Relaxed structures: HfS3 on SnSe2

In the stack, the two sheets are strained by up to about 3% to share a cell.

The stack (Hf16S48Se22Sn11), relaxed in r2SCAN+rVV10:
97
Lattice="10.1614 0 0 0.3589 14.0633 0 0 0 26.4158" pbc="T T F"
Se 2.172 0.42 7.023
Se 8.667 1.709 7.014
Se 5.001 2.98 7.018
Se 1.348 4.26 7.02
Se 7.838 5.543 7.015
Se 4.18 6.815 7.019
Se 0.519 8.097 7.018
Se 7.009 9.379 7.013
Se 3.357 10.653 7.026
Se 9.849 11.931 7.013
Se 6.187 13.214 7.018
Sn 6.497 1.277 8.578
Sn 2.84 2.56 8.587
Sn 9.336 3.834 8.571
Sn 5.67 5.116 8.58
Sn 2.016 6.389 8.585
Sn 8.506 7.675 8.572
Sn 4.846 8.949 8.585
Sn 1.184 10.224 8.581
Sn 7.684 11.506 8.575
Sn 4.022 12.789 8.588
Sn 0.359 14.059 8.572
Se 0.673 2.118 10.134
Se 7.162 3.425 10.132
Se 10.001 5.955 10.13
Se 6.341 7.263 10.141
Se 9.174 9.801 10.137
Se 5.522 11.093 10.146
Se 1.847 12.344 10.143
Se 8.359 13.647 10.134
Se 4.329 0.856 10.155
Se 3.508 4.685 10.159
Se 2.677 8.513 10.151
S 2.09 2.787 13.502
S 5.116 2.83 13.499
S 10.18 2.843 13.532
S 2.171 6.306 13.489
S 5.195 6.343 13.517
S 7.266 6.291 13.507
S 2.279 9.839 13.517
S 5.275 9.848 13.53
S 7.346 9.819 13.496
S 10.369 9.86 13.531
S 2.375 13.348 13.529
S 7.448 13.328 13.542
S 5.376 13.366 13.512
S 10.464 13.377 13.5
S 7.187 2.768 13.553
S 10.263 6.356 13.568
Hf 6.089 1.044 15.098
Hf 1.016 1.055 15.091
Hf 1.116 4.569 15.096
Hf 6.188 4.561 15.092
Hf 1.211 8.087 15.097
Hf 6.285 8.076 15.089
Hf 1.289 11.604 15.093
Hf 6.365 11.591 15.094
S 8.641 1.048 15.994
S 3.558 1.052 15.992
S 3.653 4.566 15.99
S 8.733 4.566 15.995
S 3.745 8.08 15.992
S 8.824 8.083 15.993
S 3.83 11.598 15.993
S 8.911 11.597 15.992
S 1.07 2.806 16.965
S 6.147 2.805 16.966
S 1.162 6.323 16.967
S 6.24 6.321 16.963
S 1.249 9.841 16.965
S 6.33 9.834 16.963
S 6.417 13.35 16.966
S 1.337 13.356 16.964
Hf 3.609 2.806 17.867
Hf 8.69 2.806 17.866
Hf 3.699 6.322 17.866
Hf 8.78 6.322 17.866
Hf 3.789 9.838 17.865
Hf 8.87 9.838 17.866
Hf 3.878 13.354 17.866
Hf 8.959 13.353 17.866
S 4.604 1.027 19.437
S 9.685 1.028 19.437
S 2.532 1.068 19.445
S 7.613 1.067 19.444
S 4.694 4.543 19.437
S 9.775 4.544 19.437
S 2.622 4.583 19.445
S 7.702 4.583 19.444
S 2.712 8.099 19.444
S 4.784 8.059 19.437
S 7.792 8.099 19.445
S 9.864 8.059 19.437
S 2.801 11.615 19.444
S 4.874 11.575 19.436
S 7.882 11.615 19.445
S 9.954 11.575 19.437
